Relaxed structures: Fm-3m LaH2(110) on F-43m AlAs(110)

2 cells of LaH2(110) on 2 of AlAs(110), with [1-12] along [1-1-2]; the film is strained by +0.3% and +0.3% in the plane and +0.1% along its normal. The learned potential PET-MAD placed the film on the substrate, for up to three pairs of terminations. DFT then relaxed up to 6 Å on each side of the interface, with the rest of the substrate held and the rest of the film rigid, and the same atoms of each slab alone.

The interface (18 Al, 18 As, 24 H and 12 La atoms), relaxed in r2SCAN+rVV10:
72
Lattice="4.0073 5.6672 0 -4.0073 5.6672 0 0 0 40.96" pbc="T T F"
As -2.008 4.08 6.802
As 2 4.08 6.802
Al -0.003 5.238 7.481
Al -0.003 10.905 7.481
Al -2.003 2.849 8.924
Al 2.004 2.849 8.924
As -0.001 1.425 9.037
As -0.001 7.093 9.037
As -2.003 4.222 11.001
As 2.005 4.222 11.001
Al 0.001 5.652 11.04
Al 0.001 11.32 11.04
As 0 1.417 13.023
Al -2.004 2.834 13.023
Al 2.004 2.834 13.023
As 0 7.084 13.023
Al 0 0 15.027
As -2.004 4.25 15.027
As 2.004 4.25 15.027
Al 0 5.667 15.027
As 0 1.417 17.03
Al -2.004 2.834 17.03
Al 2.004 2.834 17.03
As 0 7.084 17.03
As -2.003 4.263 19.007
As 2.002 4.26 19.005
Al 0.002 5.668 19.047
Al 4.004 5.666 19.046
Al -2.004 8.478 20.961
Al 2.002 8.477 20.961
As -0.001 1.416 21.078
As -0.001 7.082 21.079
As -2.005 4.272 22.866
As 2.002 4.274 22.866
Al -0.002 5.657 23.119
Al -0.002 11.325 23.119
H -2.005 7.079 24.212
H 2.002 7.078 24.212
La 0 2.685 24.453
La -0.002 8.352 24.453
H -2.007 2.967 26.118
H 2 2.975 26.106
La -2.004 5.585 26.06
La 2.004 5.585 26.061
H 0 1.261 26.334
H -0.002 4.312 26.282
H -0.001 6.928 26.334
H 0 9.98 26.282
H -2 6.992 28.134
H 2.007 6.989 28.135
La 0 2.803 28.18
H -2 4.254 28.187
H 2.007 4.252 28.186
La 0.007 8.47 28.18
H -0.001 1.401 30.139
H 0.001 4.205 30.14
La -1.999 5.637 30.145
La 2.008 5.637 30.145
H -0.001 7.068 30.139
H 0.001 9.873 30.14
H -2.008 4.193 32.134
H 2 4.193 32.134
H -2.004 7.085 32.135
H 2.003 7.085 32.135
La 0.001 2.804 32.186
La 0.001 8.471 32.186
La -1.996 5.642 33.919
La 2.011 5.642 33.919
H 0.002 1.285 34.15
H 0.006 4.322 34.153
H 0.002 6.953 34.15
H 0.006 9.989 34.153

The strained slab of Fm-3m LaH2(110) alone (24 H and 12 La atoms), relaxed in r2SCAN+rVV10:
36
Lattice="4.0073 5.6672 0 -4.0073 5.6672 0 0 0 23.04" pbc="T T F"
H -1.988 7.13 6.55
H 2.019 7.13 6.55
H -1.988 4.115 6.55
H 2.019 4.115 6.551
La 0.015 2.79 6.714
La 0.015 8.457 6.714
H 0.013 1.354 8.522
H 0.013 4.224 8.523
La -1.99 5.622 8.505
La 2.017 5.623 8.505
H 0.013 7.021 8.522
H 0.013 9.891 8.523
La 0.014 2.787 10.532
H -1.99 4.217 10.53
H 2.017 4.217 10.53
H -1.99 7.026 10.531
H 2.018 7.026 10.531
La 0.014 8.454 10.532
H 0.012 1.384 12.511
H 0.014 4.189 12.512
La -1.987 5.62 12.517
La 2.021 5.62 12.517
H 0.012 7.051 12.511
H 0.014 9.856 12.512
H -1.995 4.176 14.506
H 2.012 4.176 14.506
H -1.992 7.068 14.507
H 2.015 7.068 14.507
La 0.013 2.787 14.558
La 0.013 8.454 14.558
La -1.984 5.625 16.29
La 2.024 5.625 16.29
H 0.014 1.269 16.522
H 0.018 4.305 16.525
H 0.014 6.936 16.522
H 0.018 9.972 16.525
